Relaxed crystal structures

GaAl3N4 (P-4m2), relaxed in HSE06:
{"group": "P-4m2", "cell": {"a": 3.113, "c": 8.78}, "sites": [["Ga", "1a", 0, 0, 0], ["Al", "2f", 0.5, 0.5, 0.2539], ["Al", "1d", 0, 0, 0.5], ["N", "2g", 0, 0.5, 0.1321], ["N", "2g", 0, 0.5, 0.6232]]}

GaAl3N4 (R3m), relaxed in HSE06:
{"group": "R3m", "cell": {"a": 3.111, "c": 30.48}, "sites": [["Ga", "3a", 0, 0, 0], ["Al", "3a", 0, 0, 0.249], ["Al", "3a", 0, 0, 0.5], ["Al", "3a", 0, 0, 0.7508], ["N", "3a", 0, 0, 0.0641], ["N", "3a", 0, 0, 0.3107], ["N", "3a", 0, 0, 0.562], ["N", "3a", 0, 0, 0.8129]]}

GaAl3N4 (R3m), relaxed in HSE06:
{"group": "R3m", "cell": {"a": 3.111, "c": 60.962}, "sites": [["Ga", "3a", 0, 0, 0], ["Ga", "3a", 0, 0, 0.3764], ["Al", "3a", 0, 0, 0.1264], ["Al", "3a", 0, 0, 0.2501], ["Al", "3a", 0, 0, 0.5009], ["Al", "3a", 0, 0, 0.6246], ["Al", "3a", 0, 0, 0.7518], ["Al", "3a", 0, 0, 0.8755], ["N", "3a", 0, 0, 0.0319], ["N", "3a", 0, 0, 0.4085], ["N", "3a", 0, 0, 0.1574], ["N", "3a", 0, 0, 0.2811], ["N", "3a", 0, 0, 0.532], ["N", "3a", 0, 0, 0.6554], ["N", "3a", 0, 0, 0.7828], ["N", "3a", 0, 0, 0.9065]]}

Al3BN4 (Pmn21), relaxed in HSE06:
{"group": "Pmn2_1", "cell": {"a": 5.949, "b": 5.144, "c": 4.765}, "sites": [["B", "2a", 0, 0.1712, 0], ["Al", "2a", 0, 0.8481, 0.4915], ["Al", "4b", 0.2516, 0.3282, 0.4917], ["N", "2a", 0, 0.178, 0.3323], ["N", "2a", 0, 0.8752, 0.8893], ["N", "4b", 0.2761, 0.6808, 0.3879]]}

ScAl3N4 (P3m1), relaxed in HSE06:
{"group": "P3m1", "cell": {"a": 3.131, "c": 10.235}, "sites": [["Sc", "1c", "2/3", "1/3", 0.8524], ["Al", "1b", "1/3", "2/3", 0.0948], ["Al", "1a", 0, 0, 0.3382], ["Al", "1b", "1/3", "2/3", 0.5822], ["N", "1a", 0, 0, 0.026], ["N", "1b", "1/3", "2/3", 0.2763], ["N", "1a", 0, 0, 0.52], ["N", "1b", "1/3", "2/3", 0.7638]]}

GaAl3N4 (P3m1), relaxed in HSE06:
{"group": "P3m1", "cell": {"a": 3.125, "c": 10.052}, "sites": [["Ga", "1a", 0, 0, 0], ["Al", "1b", "1/3", "2/3", 0.2528], ["Al", "1a", 0, 0, 0.4995], ["Al", "1b", "1/3", "2/3", 0.7459], ["N", "1a", 0, 0, 0.1955], ["N", "1b", "1/3", "2/3", 0.4414], ["N", "1a", 0, 0, 0.688], ["N", "1b", "1/3", "2/3", 0.9344]]}
